Relaxed structures from a DFT study of an adlayer of OH on Rh(211)

They can include metastable forms and reference structures, such as a clean host or a free molecule. Learned potentials proposed many of the starting structures, and made any amorphous part.

A slab (H12O12Rh72), relaxed in rev-vdW-DF2 with the first 36 atoms held:
96
Lattice="10.4379 0 0 -2.0876 10.227 0 0 0 25" pbc="T T F"
Rh 9.394 0.852 6
Rh 7.307 2.557 6
Rh 5.219 4.261 6
Rh 3.131 5.966 6
Rh 1.044 7.67 6
Rh -1.044 9.375 6
Rh 3.479 0 6.778
Rh 1.392 1.704 6.778
Rh -0.696 3.409 6.778
Rh 7.654 5.114 6.778
Rh 5.567 6.818 6.778
Rh 3.479 8.523 6.778
Rh 5.915 0.852 7.556
Rh 3.827 2.557 7.556
Rh 1.74 4.261 7.556
Rh -0.348 5.966 7.556
Rh 8.002 7.67 7.556
Rh 5.915 9.375 7.556
Rh 0 0 8.334
Rh 8.35 1.704 8.334
Rh 6.263 3.409 8.334
Rh 4.175 5.114 8.334
Rh 2.088 6.818 8.334
Rh 0 8.523 8.334
Rh 2.436 0.852 9.112
Rh 0.348 2.557 9.112
Rh 8.698 4.261 9.112
Rh 6.611 5.966 9.112
Rh 4.523 7.67 9.112
Rh 2.436 9.375 9.112
Rh 6.959 0 9.89
Rh 4.871 1.704 9.89
Rh 2.783 3.409 9.89
Rh 0.696 5.114 9.89
Rh -1.392 6.818 9.89
Rh 6.959 8.523 9.89
Rh 9.385 0.842 10.63
Rh 7.297 2.553 10.62
Rh 5.209 4.258 10.632
Rh 3.124 5.958 10.627
Rh 1.04 7.661 10.63
Rh -1.047 9.366 10.62
Rh 1.374 1.679 11.442
Rh 9.724 3.385 11.443
Rh 7.64 5.093 11.445
Rh 5.549 6.798 11.45
Rh 3.461 8.502 11.441
Rh 1.378 10.206 11.444
Rh 5.886 0.836 12.216
Rh 3.803 2.538 12.232
Rh 1.722 4.241 12.203
Rh -0.364 5.938 12.231
Rh 7.993 7.639 12.217
Rh 5.9 9.359 12.215
Rh 8.324 1.699 12.923
Rh 6.247 3.413 12.93
Rh 0 8.515 12.93
Rh 8.342 10.206 12.921
Rh 4.153 5.119 12.955
Rh 2.088 6.805 12.953
Rh 0.31 2.538 13.745
Rh 4.525 7.696 13.746
Rh 2.394 0.813 13.758
Rh 8.641 4.238 13.76
Rh 6.586 5.968 13.752
Rh 2.414 9.377 13.751
Rh 2.779 3.466 14.515
Rh 0.755 5.127 14.514
Rh 7.034 0.14 14.557
Rh 4.948 1.873 14.566
Rh -1.243 6.928 14.565
Rh 7.082 8.628 14.557
O 1.895 0.202 15.629
O -0.231 1.888 15.593
O 8.124 3.636 15.629
H 5.04 4.216 15.631
O 6.03 5.384 15.605
H 1.024 7.484 15.638
O 1.928 8.744 15.609
H 9.286 0.735 15.657
H 7.137 2.39 15.75
O 4.372 3.413 15.724
O 0.38 6.669 15.732
O 4.311 7.428 15.68
O 6.533 10.132 15.72
O 6.477 1.589 15.812
O 8.614 8.365 15.814
H -1.174 9.172 15.752
H 1.325 0.923 15.995
H 9.685 2.626 15.995
H 7.553 4.358 15.99
H 5.468 6.126 15.958
H 3.505 7.918 15.985
H 1.325 9.437 15.982
O 1.632 4.133 16.081
H 2.139 4.753 16.646

A slab (H16O16Rh72), relaxed in rev-vdW-DF2 with the first 36 atoms held:
104
Lattice="10.4379 0 0 -2.0876 10.227 0 0 0 25" pbc="T T F"
Rh 9.394 0.852 6
Rh 7.307 2.557 6
Rh 5.219 4.261 6
Rh 3.131 5.966 6
Rh 1.044 7.67 6
Rh -1.044 9.375 6
Rh 3.479 0 6.778
Rh 1.392 1.704 6.778
Rh -0.696 3.409 6.778
Rh 7.654 5.114 6.778
Rh 5.567 6.818 6.778
Rh 3.479 8.523 6.778
Rh 5.915 0.852 7.556
Rh 3.827 2.557 7.556
Rh 1.74 4.261 7.556
Rh -0.348 5.966 7.556
Rh 8.002 7.67 7.556
Rh 5.915 9.375 7.556
Rh 0 0 8.334
Rh 8.35 1.704 8.334
Rh 6.263 3.409 8.334
Rh 4.175 5.114 8.334
Rh 2.088 6.818 8.334
Rh 0 8.523 8.334
Rh 2.436 0.852 9.112
Rh 0.348 2.557 9.112
Rh 8.698 4.261 9.112
Rh 6.611 5.966 9.112
Rh 4.523 7.67 9.112
Rh 2.436 9.375 9.112
Rh 6.959 0 9.89
Rh 4.871 1.704 9.89
Rh 2.783 3.409 9.89
Rh 0.696 5.114 9.89
Rh -1.392 6.818 9.89
Rh 6.959 8.523 9.89
Rh 7.316 2.531 10.645
Rh 5.215 4.259 10.614
Rh 9.384 0.825 10.675
Rh 3.1 5.972 10.651
Rh 1.018 7.654 10.68
Rh -1.06 9.357 10.675
Rh 1.371 1.705 11.442
Rh 9.728 3.397 11.445
Rh 7.64 5.099 11.429
Rh 5.547 6.807 11.432
Rh 3.459 8.509 11.449
Rh 1.385 10.216 11.437
Rh 5.913 0.847 12.203
Rh 3.831 2.563 12.196
Rh 1.735 4.265 12.212
Rh -0.371 5.961 12.244
Rh 7.985 7.649 12.249
Rh 5.915 9.356 12.236
Rh 6.258 3.391 12.906
Rh 4.161 5.106 12.906
Rh 0.042 0.031 13.005
Rh 8.389 1.723 12.993
Rh 2.094 6.867 13.021
Rh 0.013 8.579 13.004
Rh 2.477 0.921 13.721
Rh 8.651 4.24 13.732
Rh 6.547 5.89 13.719
Rh 4.514 7.625 13.725
Rh 2.467 9.433 13.748
Rh 0.391 2.607 13.762
Rh 4.954 1.839 14.502
Rh 2.925 3.52 14.504
Rh 0.698 5.055 14.601
Rh 8.929 6.683 14.604
Rh 6.849 8.393 14.604
Rh 4.802 10.215 14.591
O 8.293 1.375 14.987
O 1.818 6.684 15.038
O -0.256 8.244 15.002
O 8.168 9.892 15.005
H 9.754 0.437 15.388
H 7.996 2.259 15.429
H 1.247 7.439 15.363
H -0.757 9.018 15.385
O 6.053 5.344 15.631
O 2.297 0.629 15.668
O 8.193 3.745 15.699
H 5.131 4.096 15.691
O 4.27 7.111 15.684
O 2.171 9.19 15.737
O 0.235 2.266 15.802
O 4.47 3.309 15.777
H 5.26 5.975 15.822
H 3.301 6.913 15.78
H 7.341 4.2 15.924
H 1.318 9.672 15.933
O 5.797 0.873 16.046
H 1.491 1.094 16.006
O 1.835 4.178 16.049
H 9.805 2.572 16.136
O -0.529 5.674 16.092
O 7.747 7.352 16.115
O 5.678 9.159 16.077
H 5.139 0.067 16.197
H 1.231 3.367 16.243
H 5.019 8.394 16.235
H 9.293 4.892 16.25
H 7.134 6.575 16.28

A slab (H16O16Rh72), relaxed in rev-vdW-DF2 with the first 36 atoms held:
104
Lattice="10.4379 0 0 -2.0876 10.227 0 0 0 25" pbc="T T F"
Rh 9.394 0.852 6
Rh 7.307 2.557 6
Rh 5.219 4.261 6
Rh 3.131 5.966 6
Rh 1.044 7.67 6
Rh -1.044 9.375 6
Rh 3.479 0 6.778
Rh 1.392 1.704 6.778
Rh -0.696 3.409 6.778
Rh 7.654 5.114 6.778
Rh 5.567 6.818 6.778
Rh 3.479 8.523 6.778
Rh 5.915 0.852 7.556
Rh 3.827 2.557 7.556
Rh 1.74 4.261 7.556
Rh -0.348 5.966 7.556
Rh 8.002 7.67 7.556
Rh 5.915 9.375 7.556
Rh 0 0 8.334
Rh 8.35 1.704 8.334
Rh 6.263 3.409 8.334
Rh 4.175 5.114 8.334
Rh 2.088 6.818 8.334
Rh 0 8.523 8.334
Rh 2.436 0.852 9.112
Rh 0.348 2.557 9.112
Rh 8.698 4.261 9.112
Rh 6.611 5.966 9.112
Rh 4.523 7.67 9.112
Rh 2.436 9.375 9.112
Rh 6.959 0 9.89
Rh 4.871 1.704 9.89
Rh 2.783 3.409 9.89
Rh 0.696 5.114 9.89
Rh -1.392 6.818 9.89
Rh 6.959 8.523 9.89
Rh 7.311 2.533 10.64
Rh 5.211 4.258 10.614
Rh 3.099 5.968 10.643
Rh 9.38 0.83 10.671
Rh 1.012 7.659 10.676
Rh -1.067 9.358 10.673
Rh 1.378 1.699 11.426
Rh 9.724 3.42 11.43
Rh 7.636 5.104 11.426
Rh 5.548 6.812 11.431
Rh 3.459 8.515 11.437
Rh 1.38 10.222 11.437
Rh 5.917 0.839 12.193
Rh 3.838 2.581 12.22
Rh 1.754 4.277 12.233
Rh 5.915 9.354 12.239
Rh -0.367 5.956 12.28
Rh 7.987 7.655 12.255
Rh 6.264 3.394 12.905
Rh 4.156 5.115 12.903
Rh 0.043 0.052 13.021
Rh 8.378 1.724 12.992
Rh 2.07 6.853 12.961
Rh 0.004 8.586 13.001
Rh 2.479 0.93 13.721
Rh 0.368 2.578 13.66
Rh 8.639 4.26 13.73
Rh 6.538 5.903 13.718
Rh 4.492 7.62 13.715
Rh 2.458 9.414 13.741
Rh 5.004 1.765 14.476
Rh 3.006 3.529 14.564
Rh 8.899 6.684 14.611
Rh 6.849 8.405 14.604
Rh 4.804 10.189 14.591
O 1.661 6.539 14.921
O 8.302 1.386 15.017
O -0.297 8.261 15.003
O 8.146 9.966 15.048
Rh 0.739 4.782 15.087
H 1.095 7.292 15.258
H 9.602 0.46 15.35
H 7.961 2.249 15.45
H -0.825 9.01 15.393
H 5.233 4.092 15.645
O 6.019 5.378 15.635
O 2.319 0.802 15.711
O 0.171 2.909 15.69
O 4.614 3.262 15.728
O 8.126 3.772 15.698
O 4.181 7.095 15.659
O 2.121 9.126 15.714
H 5.197 5.973 15.809
H 3.216 6.901 15.754
H 7.282 4.233 15.93
H 1.274 9.605 15.91
H 1.418 1.076 15.978
H 9.661 2.983 15.963
O 5.774 0.798 16.06
O 7.723 7.374 16.136
O 5.649 9.119 16.082
O -0.592 5.771 16.225
H 4.98 8.362 16.224
H 3.023 10.226 16.19
O 2.272 4.375 16.301
H 7.093 6.612 16.292
H 9.185 5.058 16.446
H 2.005 3.615 16.863

A slab (H16O16Rh72), relaxed in rev-vdW-DF2 with the first 36 atoms held:
104
Lattice="10.4379 0 0 -2.0876 10.227 0 0 0 25" pbc="T T F"
Rh 9.394 0.852 6
Rh 7.307 2.557 6
Rh 5.219 4.261 6
Rh 3.131 5.966 6
Rh 1.044 7.67 6
Rh -1.044 9.375 6
Rh 3.479 0 6.778
Rh 1.392 1.704 6.778
Rh -0.696 3.409 6.778
Rh 7.654 5.114 6.778
Rh 5.567 6.818 6.778
Rh 3.479 8.523 6.778
Rh 5.915 0.852 7.556
Rh 3.827 2.557 7.556
Rh 1.74 4.261 7.556
Rh -0.348 5.966 7.556
Rh 8.002 7.67 7.556
Rh 5.915 9.375 7.556
Rh 0 0 8.334
Rh 8.35 1.704 8.334
Rh 6.263 3.409 8.334
Rh 4.175 5.114 8.334
Rh 2.088 6.818 8.334
Rh 0 8.523 8.334
Rh 2.436 0.852 9.112
Rh 0.348 2.557 9.112
Rh 8.698 4.261 9.112
Rh 6.611 5.966 9.112
Rh 4.523 7.67 9.112
Rh 2.436 9.375 9.112
Rh 6.959 0 9.89
Rh 4.871 1.704 9.89
Rh 2.783 3.409 9.89
Rh 0.696 5.114 9.89
Rh -1.392 6.818 9.89
Rh 6.959 8.523 9.89
Rh 7.311 2.533 10.64
Rh 5.211 4.258 10.614
Rh 3.099 5.968 10.643
Rh 9.38 0.83 10.671
Rh 1.013 7.659 10.675
Rh -1.067 9.358 10.673
Rh 1.378 1.699 11.426
Rh 9.724 3.42 11.43
Rh 7.636 5.104 11.426
Rh 5.548 6.812 11.431
Rh 3.459 8.515 11.437
Rh 1.38 10.222 11.437
Rh 5.917 0.839 12.193
Rh 3.838 2.58 12.221
Rh 1.754 4.277 12.233
Rh 5.915 9.354 12.239
Rh -0.367 5.957 12.279
Rh 7.987 7.655 12.256
Rh 6.264 3.394 12.905
Rh 4.156 5.115 12.902
Rh 0.043 0.052 13.021
Rh 8.377 1.724 12.992
Rh 2.07 6.852 12.961
Rh 0.004 8.585 13
Rh 2.479 0.93 13.721
Rh 0.367 2.578 13.66
Rh 8.639 4.26 13.73
Rh 6.538 5.902 13.718
Rh 4.491 7.62 13.715
Rh 2.457 9.413 13.741
Rh 5.003 1.763 14.476
Rh 3.003 3.53 14.563
Rh 8.899 6.681 14.612
Rh 6.848 8.404 14.604
Rh 4.803 10.188 14.592
O 1.66 6.537 14.92
O 8.301 1.385 15.017
O -0.298 8.259 15.002
O 8.144 9.964 15.047
Rh 0.738 4.78 15.091
H 1.095 7.29 15.258
H 9.601 0.459 15.35
H -0.825 9.008 15.391
H 7.963 2.25 15.45
H 5.231 4.09 15.645
O 6.02 5.378 15.635
O 2.316 0.795 15.709
O 0.174 2.905 15.692
O 4.612 3.261 15.726
O 8.127 3.772 15.697
O 4.179 7.095 15.659
O 2.12 9.123 15.713
H 5.197 5.972 15.81
H 3.215 6.9 15.753
H 7.283 4.232 15.929
H 1.272 9.598 15.911
H 1.422 1.086 15.979
H 9.664 2.977 15.965
O 5.774 0.796 16.061
O 7.723 7.375 16.135
O 5.648 9.117 16.083
O -0.594 5.769 16.228
H 4.978 8.361 16.224
H 3.023 10.225 16.192
O 2.274 4.375 16.301
H 7.094 6.613 16.293
H 9.184 5.056 16.447
H 2.009 3.617 16.868

A slab (H16O16Rh72), relaxed in rev-vdW-DF2 with the first 36 atoms held:
104
Lattice="10.4379 0 0 -2.0876 10.227 0 0 0 25" pbc="T T F"
Rh 9.394 0.852 6
Rh 7.307 2.557 6
Rh 5.219 4.261 6
Rh 3.131 5.966 6
Rh 1.044 7.67 6
Rh -1.044 9.375 6
Rh 3.479 0 6.778
Rh 1.392 1.704 6.778
Rh -0.696 3.409 6.778
Rh 7.654 5.114 6.778
Rh 5.567 6.818 6.778
Rh 3.479 8.523 6.778
Rh 5.915 0.852 7.556
Rh 3.827 2.557 7.556
Rh 1.74 4.261 7.556
Rh -0.348 5.966 7.556
Rh 8.002 7.67 7.556
Rh 5.915 9.375 7.556
Rh 0 0 8.334
Rh 8.35 1.704 8.334
Rh 6.263 3.409 8.334
Rh 4.175 5.114 8.334
Rh 2.088 6.818 8.334
Rh 0 8.523 8.334
Rh 2.436 0.852 9.112
Rh 0.348 2.557 9.112
Rh 8.698 4.261 9.112
Rh 6.611 5.966 9.112
Rh 4.523 7.67 9.112
Rh 2.436 9.375 9.112
Rh 6.959 0 9.89
Rh 4.871 1.704 9.89
Rh 2.783 3.409 9.89
Rh 0.696 5.114 9.89
Rh -1.392 6.818 9.89
Rh 6.959 8.523 9.89
Rh 7.319 2.531 10.647
Rh 5.215 4.258 10.615
Rh 9.384 0.825 10.676
Rh 3.099 5.972 10.652
Rh 1.017 7.654 10.681
Rh -1.06 9.357 10.675
Rh 1.375 1.704 11.437
Rh 7.64 5.099 11.427
Rh 5.546 6.806 11.432
Rh 3.459 8.509 11.449
Rh 1.389 10.213 11.432
Rh 9.732 3.391 11.454
Rh 5.91 0.849 12.202
Rh 3.826 2.569 12.204
Rh 1.738 4.269 12.212
Rh 7.986 7.647 12.249
Rh 5.915 9.356 12.237
Rh -0.369 5.959 12.255
Rh 6.256 3.392 12.905
Rh 4.158 5.109 12.909
Rh 0.042 0.028 13.004
Rh 8.388 1.721 13.003
Rh 2.096 6.866 13.028
Rh 0.013 8.576 13.004
Rh 2.487 0.909 13.703
Rh 0.397 2.605 13.749
Rh 8.642 4.239 13.728
Rh 6.54 5.894 13.717
Rh 4.512 7.634 13.723
Rh 2.473 9.434 13.75
Rh 4.956 1.841 14.505
Rh 2.912 3.516 14.508
Rh 6.897 0.017 14.598
Rh 0.672 5.056 14.582
Rh 8.915 6.678 14.612
Rh 6.848 8.395 14.605
O 8.319 1.378 14.982
O -0.266 8.244 15.007
O 8.162 9.89 15.001
O 1.784 6.693 15.058
H 1.188 7.444 15.349
H 9.745 0.44 15.388
H -0.764 9.023 15.386
H 8.115 2.287 15.465
O 2.293 0.635 15.633
O 6.027 5.358 15.632
O 0.223 2.151 15.697
O 8.169 3.743 15.676
H 5.133 4.122 15.668
O 4.25 7.147 15.694
O 2.177 9.202 15.743
O 4.465 3.336 15.762
H 5.24 5.988 15.82
H 3.269 7.035 15.776
H 1.473 1.17 15.892
H 7.303 4.17 15.887
H 1.322 9.684 15.929
O 5.798 0.889 16.054
O 1.805 4.177 16.106
O -0.557 5.636 16.093
O 7.738 7.351 16.122
O 5.684 9.176 16.075
H 5.142 0.08 16.199
H 9.263 4.842 16.224
H 5.018 8.416 16.229
H 0.504 2.911 16.253
H 7.125 6.576 16.287
H 2.26 4.896 16.59

A slab (H17O17Rh72), relaxed in rev-vdW-DF2 with the first 36 atoms held:
106
Lattice="10.4379 0 0 -2.0876 10.227 0 0 0 25" pbc="T T F"
Rh 9.394 0.852 6
Rh 7.307 2.557 6
Rh 5.219 4.261 6
Rh 3.131 5.966 6
Rh 1.044 7.67 6
Rh -1.044 9.375 6
Rh 3.479 0 6.778
Rh 1.392 1.704 6.778
Rh -0.696 3.409 6.778
Rh 7.654 5.114 6.778
Rh 5.567 6.818 6.778
Rh 3.479 8.523 6.778
Rh 5.915 0.852 7.556
Rh 3.827 2.557 7.556
Rh 1.74 4.261 7.556
Rh -0.348 5.966 7.556
Rh 8.002 7.67 7.556
Rh 5.915 9.375 7.556
Rh 0 0 8.334
Rh 8.35 1.704 8.334
Rh 6.263 3.409 8.334
Rh 4.175 5.114 8.334
Rh 2.088 6.818 8.334
Rh 0 8.523 8.334
Rh 2.436 0.852 9.112
Rh 0.348 2.557 9.112
Rh 8.698 4.261 9.112
Rh 6.611 5.966 9.112
Rh 4.523 7.67 9.112
Rh 2.436 9.375 9.112
Rh 6.959 0 9.89
Rh 4.871 1.704 9.89
Rh 2.783 3.409 9.89
Rh 0.696 5.114 9.89
Rh -1.392 6.818 9.89
Rh 6.959 8.523 9.89
Rh -1.057 9.358 10.641
Rh 9.369 0.844 10.668
Rh 7.28 2.541 10.665
Rh 5.2 4.252 10.668
Rh 3.114 5.954 10.665
Rh 1.031 7.644 10.655
Rh 1.379 1.685 11.426
Rh 9.727 3.386 11.428
Rh 7.648 5.111 11.416
Rh 5.546 6.839 11.429
Rh 3.462 8.515 11.44
Rh 1.385 10.223 11.425
Rh 5.903 0.85 12.232
Rh 3.823 2.545 12.236
Rh 1.758 4.231 12.186
Rh 7.999 7.674 12.211
Rh 5.905 9.372 12.24
Rh -0.362 5.989 12.264
Rh 0.017 8.558 12.901
Rh 8.333 10.217 12.921
Rh 8.359 1.738 13.006
Rh 6.276 3.455 12.989
Rh 4.208 5.163 12.994
Rh 2.125 6.858 12.979
Rh 2.427 0.841 13.727
Rh 0.361 2.511 13.724
Rh 8.723 4.248 13.668
Rh 6.638 5.969 13.656
Rh 2.439 9.403 13.744
Rh 4.577 7.745 13.772
Rh 0.687 4.984 14.447
Rh 4.807 1.659 14.599
Rh 2.691 3.333 14.605
Rh 4.837 10.202 14.592
O -0.287 8.104 14.818
O 8 9.68 14.843
O 3.992 4.856 15.023
Rh -1.3 6.43 15.043
O 1.854 6.528 14.967
O 8.063 1.635 15.058
O 6.052 3.275 15.054
Rh 6.997 8.001 15.209
H 9.713 0.216 15.34
H 7.397 2.32 15.346
H 1.391 7.334 15.328
H -0.693 8.9 15.266
H 5.412 3.969 15.376
H 3.52 5.641 15.419
O 2.067 0.369 15.69
O 0.067 2.041 15.709
O 8.505 4.61 15.699
O 6.301 6.166 15.724
O 2.063 9.01 15.735
H 9.526 2.081 15.838
O 4.141 7.411 15.777
H 1.204 0.819 15.912
H 7.55 4.71 15.924
H 5.336 6.31 15.936
H 3.241 7.76 15.977
H 1.195 9.434 15.959
O 5.766 0.678 16.105
O 3.637 2.34 16.11
O 1.446 4.11 16.094
H 0.832 3.31 16.243
O 5.794 9.271 16.195
H 3.04 10.118 16.248
H 3.022 1.539 16.251
H 5.062 8.598 16.402
O 8.439 7.512 16.623
H 7.981 6.903 17.239

A slab (H17O17Rh72), relaxed in rev-vdW-DF2 with the first 36 atoms held:
106
Lattice="10.4379 0 0 -2.0876 10.227 0 0 0 25" pbc="T T F"
Rh 9.394 0.852 6
Rh 7.307 2.557 6
Rh 5.219 4.261 6
Rh 3.131 5.966 6
Rh 1.044 7.67 6
Rh -1.044 9.375 6
Rh 3.479 0 6.778
Rh 1.392 1.704 6.778
Rh -0.696 3.409 6.778
Rh 7.654 5.114 6.778
Rh 5.567 6.818 6.778
Rh 3.479 8.523 6.778
Rh 5.915 0.852 7.556
Rh 3.827 2.557 7.556
Rh 1.74 4.261 7.556
Rh -0.348 5.966 7.556
Rh 8.002 7.67 7.556
Rh 5.915 9.375 7.556
Rh 0 0 8.334
Rh 8.35 1.704 8.334
Rh 6.263 3.409 8.334
Rh 4.175 5.114 8.334
Rh 2.088 6.818 8.334
Rh 0 8.523 8.334
Rh 2.436 0.852 9.112
Rh 0.348 2.557 9.112
Rh 8.698 4.261 9.112
Rh 6.611 5.966 9.112
Rh 4.523 7.67 9.112
Rh 2.436 9.375 9.112
Rh 6.959 0 9.89
Rh 4.871 1.704 9.89
Rh 2.783 3.409 9.89
Rh 0.696 5.114 9.89
Rh -1.392 6.818 9.89
Rh 6.959 8.523 9.89
Rh 3.136 5.944 10.643
Rh 1.021 7.672 10.645
Rh 9.376 0.838 10.671
Rh 7.292 2.536 10.67
Rh 5.213 4.235 10.666
Rh -1.067 9.361 10.677
Rh 1.379 1.699 11.437
Rh 9.727 3.402 11.445
Rh 7.643 5.108 11.442
Rh 5.562 6.806 11.433
Rh 3.459 8.502 11.434
Rh 1.377 10.217 11.444
Rh 5.907 0.84 12.232
Rh 3.831 2.543 12.223
Rh 1.737 4.269 12.21
Rh -0.342 5.969 12.213
Rh 7.988 7.677 12.228
Rh 5.899 9.368 12.233
Rh 2.075 6.8 12.924
Rh 0.011 0.067 12.996
Rh 8.365 1.74 12.991
Rh 6.315 3.439 12.992
Rh 4.211 5.14 12.962
Rh 0.025 8.566 12.99
Rh 2.438 0.881 13.737
Rh 0.374 2.608 13.743
Rh 8.73 4.309 13.747
Rh 4.491 7.642 13.717
Rh 2.436 9.312 13.732
Rh 6.636 5.98 13.758
Rh 0.766 5.208 14.524
Rh 4.802 1.595 14.585
Rh 2.753 3.395 14.569
Rh -1.383 6.817 14.578
Rh 6.871 8.445 14.588
Rh 4.768 10.113 14.595
O 4.12 4.788 14.939
O 8.142 1.417 15.005
O 6.106 3.087 14.989
O -0.181 8.365 14.998
O 8.052 10.021 14.98
H 9.568 0.539 15.325
H 7.661 2.19 15.408
H 5.589 3.854 15.366
H 3.837 5.697 15.389
H -0.559 9.211 15.408
O 2.07 0.527 15.723
O 4.055 7.1 15.658
O 2.217 8.776 15.695
O 0.15 2.345 15.771
O 8.516 3.971 15.77
O 6.432 5.614 15.806
H 3.194 7.632 15.836
H 1.261 8.517 15.769
H 1.22 1 15.928
H 9.691 2.689 16.006
O 1.721 4.29 16.041
H 7.636 4.342 16.03
O -0.341 5.908 16.044
O 5.697 0.602 16.1
O 3.679 2.384 16.065
H 5.559 5.953 16.098
O 7.928 7.557 16.069
O 5.689 9.09 16.106
H 3.039 1.588 16.225
H 1.062 3.518 16.24
H -0.956 5.093 16.218
H 7.325 6.736 16.251
H 5.079 8.303 16.261
H 2.969 10.051 16.264

A slab (H17O17Rh72), relaxed in rev-vdW-DF2 with the first 36 atoms held:
106
Lattice="10.4379 0 0 -2.0876 10.227 0 0 0 25" pbc="T T F"
Rh 9.394 0.852 6
Rh 7.307 2.557 6
Rh 5.219 4.261 6
Rh 3.131 5.966 6
Rh 1.044 7.67 6
Rh -1.044 9.375 6
Rh 3.479 0 6.778
Rh 1.392 1.704 6.778
Rh -0.696 3.409 6.778
Rh 7.654 5.114 6.778
Rh 5.567 6.818 6.778
Rh 3.479 8.523 6.778
Rh 5.915 0.852 7.556
Rh 3.827 2.557 7.556
Rh 1.74 4.261 7.556
Rh -0.348 5.966 7.556
Rh 8.002 7.67 7.556
Rh 5.915 9.375 7.556
Rh 0 0 8.334
Rh 8.35 1.704 8.334
Rh 6.263 3.409 8.334
Rh 4.175 5.114 8.334
Rh 2.088 6.818 8.334
Rh 0 8.523 8.334
Rh 2.436 0.852 9.112
Rh 0.348 2.557 9.112
Rh 8.698 4.261 9.112
Rh 6.611 5.966 9.112
Rh 4.523 7.67 9.112
Rh 2.436 9.375 9.112
Rh 6.959 0 9.89
Rh 4.871 1.704 9.89
Rh 2.783 3.409 9.89
Rh 0.696 5.114 9.89
Rh -1.392 6.818 9.89
Rh 6.959 8.523 9.89
Rh 9.38 0.843 10.666
Rh 7.291 2.54 10.669
Rh 5.211 4.247 10.665
Rh 3.117 5.949 10.67
Rh 1.028 7.651 10.665
Rh -1.057 9.357 10.673
Rh 1.371 1.697 11.44
Rh 9.725 3.399 11.447
Rh 7.639 5.102 11.448
Rh 5.558 6.803 11.439
Rh 3.471 8.508 11.428
Rh 1.375 10.218 11.429
Rh 5.901 0.84 12.198
Rh 3.803 2.559 12.187
Rh 1.731 4.258 12.225
Rh -0.355 5.962 12.235
Rh 7.997 7.665 12.226
Rh 5.916 9.36 12.194
Rh 0.02 0.04 12.975
Rh 8.373 1.75 12.992
Rh 6.296 3.45 12.991
Rh 4.205 5.149 12.974
Rh 2.114 6.855 12.969
Rh 0.03 8.56 12.973
Rh 2.449 0.869 13.742
Rh 4.538 7.689 13.742
Rh 2.466 9.415 13.736
Rh 0.364 2.573 13.763
Rh 8.715 4.295 13.758
Rh 6.63 5.991 13.769
Rh 4.849 1.633 14.467
Rh 4.779 10.198 14.487
Rh 2.753 3.321 14.595
Rh 0.675 5.037 14.597
Rh 8.99 6.817 14.602
Rh 6.871 8.481 14.598
O 8.117 1.451 14.99
O 6.078 3.115 14.994
O 4.034 4.816 14.964
O 1.871 6.599 14.96
O -0.076 8.254 14.971
O 8.107 9.997 14.959
H 9.702 0.545 15.348
H 1.281 7.349 15.283
H 7.709 2.271 15.389
H 5.561 3.871 15.391
H 3.69 5.65 15.414
H -0.295 9.137 15.448
O 2.15 0.398 15.748
O 4.239 7.242 15.732
O 2.422 9.134 15.727
O 0.099 2.202 15.78
O 8.437 3.908 15.774
O 6.395 5.62 15.793
H 1.293 0.816 16.007
H 9.67 2.603 16.03
H 7.571 4.323 16.016
H 3.395 7.712 15.97
O 3.816 2.278 16.081
O 1.67 4.108 16.109
O -0.452 5.832 16.069
H 5.529 6.012 16.054
O 7.894 7.586 16.111
O 5.67 9.305 16.08
H 1.663 9.619 16.113
H 9.36 5.034 16.245
H 3.174 1.517 16.263
H 1.041 3.312 16.283
H 7.293 6.771 16.29
H 5.099 8.49 16.27
